Relaxed surfaces of NbCu3Te4 (P-43m)

Miller indices refer to the conventional cell with roughly a = 6.0 Å. A slab's termination, or an adsorbate's site, needn't be the most stable one. Unless it was free, the lattice is the bulk crystal's, which may come from another functional.

A (100) slab (18 Cu, 6 Nb and 24 Te atoms), relaxed in r2SCAN:
48
Lattice="8.4327 0 0 0 8.4327 0 0 0 32.6685" pbc="T T F"
Cu 0 0 7.786
Te 4.216 2.063 8.828
Te 4.216 6.369 8.828
Te 0 2.218 8.879
Te 0 6.215 8.879
Nb 4.216 4.216 10.331
Nb 0 0 10.432
Cu 2.15 2.089 10.381
Cu 6.283 2.089 10.381
Cu 2.15 6.343 10.381
Cu 6.283 6.343 10.381
Te 2.17 0 11.93
Te 6.263 0 11.93
Te 2.053 4.216 11.89
Te 6.38 4.216 11.89
Cu 4.216 4.216 13.336
Cu 0 0 13.37
Te 4.216 2.054 14.797
Te 0 2.165 14.814
Te 0 6.267 14.814
Te 4.216 6.379 14.797
Nb 0 0 16.343
Cu 2.112 2.104 16.334
Cu 6.32 2.104 16.334
Nb 4.216 4.216 16.326
Cu 2.112 6.329 16.334
Cu 6.32 6.329 16.334
Te 2.163 0 17.871
Te 6.27 0 17.871
Te 2.051 4.216 17.855
Te 6.382 4.216 17.855
Cu 0 0 19.332
Cu 4.216 4.216 19.299
Te 4.216 2.047 20.738
Te 4.216 6.386 20.738
Te 0 2.163 20.779
Te 0 6.269 20.779
Nb 4.216 4.216 22.237
Nb 0 0 22.337
Cu 2.127 2.066 22.287
Cu 6.306 2.066 22.287
Cu 2.127 6.366 22.287
Cu 6.306 6.366 22.287
Te 2.153 0 23.841
Te 6.28 0 23.841
Te 1.998 4.216 23.789
Te 6.434 4.216 23.789
Cu 4.216 4.216 24.882

A (100) slab (9 Cu, 3 Nb and 12 Te atoms), relaxed in r2SCAN with the first 11 atoms held:
24
Lattice="5.9628 0 0 0 5.9628 0 0 0 31.2169" pbc="T T F"
Te 1.53 1.53 11.901
Te 4.433 4.433 11.901
Cu 0 0 13.353
Te 4.433 1.53 14.804
Te 1.53 4.433 14.804
Nb 0 0 16.334
Cu 2.981 0 16.334
Cu 0 2.981 16.334
Te 1.53 1.53 17.864
Te 4.433 4.433 17.864
Cu 0 0 19.316
Cu 0 0 7.741
Te 4.389 1.574 8.807
Te 1.574 4.389 8.807
Nb 0 0 10.392
Cu 2.981 0 10.356
Cu 0 2.981 10.356
Te 4.426 1.537 20.736
Te 1.537 4.426 20.736
Nb 0 0 22.275
Cu 2.981 0 22.28
Cu 0 2.981 22.28
Te 1.508 1.508 23.793
Te 4.455 4.455 23.793

A (111) slab (9 Cu, 3 Nb and 12 Te atoms), relaxed in r2SCAN with the first 8 atoms held:
24
Lattice="8.4327 0 0 4.2164 7.303 0 0 0 23.3866" pbc="T T F"
Cu 4.216 0 10.833
Cu 2.108 3.651 10.833
Cu 6.325 3.651 10.833
Te 2.053 1.185 11.671
Te 6.38 1.185 11.671
Te 4.216 4.932 11.671
Te 8.433 4.869 11.761
Nb 4.216 2.434 12.554
Te 0 0 7.049
Cu 8.433 2.355 7.842
Cu 6.256 6.126 7.842
Cu 10.61 6.126 7.842
Te 4.216 0.088 8.229
Te 2.184 3.608 8.229
Te 6.249 3.608 8.229
Nb 8.433 4.869 9.103
Cu 2.098 1.212 14.266
Cu 6.334 1.212 14.266
Cu 4.216 4.88 14.266
Te 8.433 2.455 15.141
Te 6.342 6.075 15.141
Te 10.523 6.075 15.141
Te 4.216 2.434 15.216
Nb 0 0 15.96

A (110) slab (9 Cu, 3 Nb and 12 Te atoms), relaxed in r2SCAN:
24
Lattice="5.9628 0 0 0 8.4327 0 0 0 27.5396" pbc="T T F"
Te 1.554 8.422 7.366
Cu 0.121 6.465 7.813
Te 4.427 2.133 9.525
Cu 2.97 8.413 9.55
Nb 5.954 0.015 9.551
Te 4.39 6.22 9.61
Cu 5.918 2.095 11.646
Te 1.516 4.197 11.604
Te 1.521 0.005 11.719
Cu 0.011 6.325 11.668
Te 4.417 2.045 13.77
Cu 2.969 4.209 13.77
Nb 5.954 4.2 13.77
Te 4.431 6.371 13.77
Te 1.521 0.005 15.821
Cu 5.918 2.095 15.894
Te 1.516 4.197 15.936
Cu 0.011 6.325 15.872
Te 4.39 6.22 17.929
Nb 5.954 0.015 17.989
Te 4.427 2.133 18.015
Cu 2.97 8.413 17.99
Cu 0.121 6.465 19.727
Te 1.554 8.422 20.174

A (311) slab (18 Cu, 6 Nb and 24 Te atoms), relaxed in r2SCAN with the first 20 atoms held:
48
Lattice="8.4327 0 0 4.2164 13.9841 0 0 0 25.6615" pbc="T T F"
Te 2.163 4.433 10.986
Te 6.269 4.433 10.986
Te 4.216 11.508 11.033
Te 8.433 11.408 11.08
Cu 4.216 0 11.471
Cu 2.108 6.992 11.471
Cu 6.325 6.992 11.471
Nb 8.433 5.085 12.369
Te 2.053 0.619 12.784
Te 6.38 0.619 12.784
Te 8.433 7.694 12.831
Te 4.216 7.594 12.878
Cu 2.108 3.178 13.268
Cu 6.325 3.178 13.268
Cu 4.216 10.17 13.268
Nb 4.216 1.271 14.167
Te 4.216 3.881 14.629
Te 6.38 10.789 14.581
Te 10.486 10.789 14.581
Te 8.433 3.781 14.676
Te 6.258 12.119 7.402
Te 10.607 12.119 7.402
Te 8.433 1.918 8.145
Cu 4.216 7.769 8.213
Cu 2.025 0.479 8.315
Cu 6.407 0.479 8.315
Nb 8.433 12.732 8.753
Te 6.439 8.27 9.189
Te 10.427 8.27 9.189
Te 4.216 1.382 9.265
Cu 6.315 10.851 9.652
Cu 10.55 10.851 9.652
Cu 8.433 3.547 10.003
Nb 4.216 8.921 10.593
Cu 8.433 6.37 15.073
Cu 6.284 13.357 15.064
Cu 10.581 13.357 15.064
Nb 4.216 11.434 16.004
Te 2.13 6.96 16.41
Te 6.303 6.96 16.41
Te 8.433 0.037 16.468
Te 8.433 13.862 16.497
Cu 4.216 2.348 16.581
Cu 6.314 9.511 16.856
Cu 10.551 9.511 16.856
Nb 8.433 7.629 17.721
Te 8.433 10.16 18.222
Te 4.216 10.12 18.274
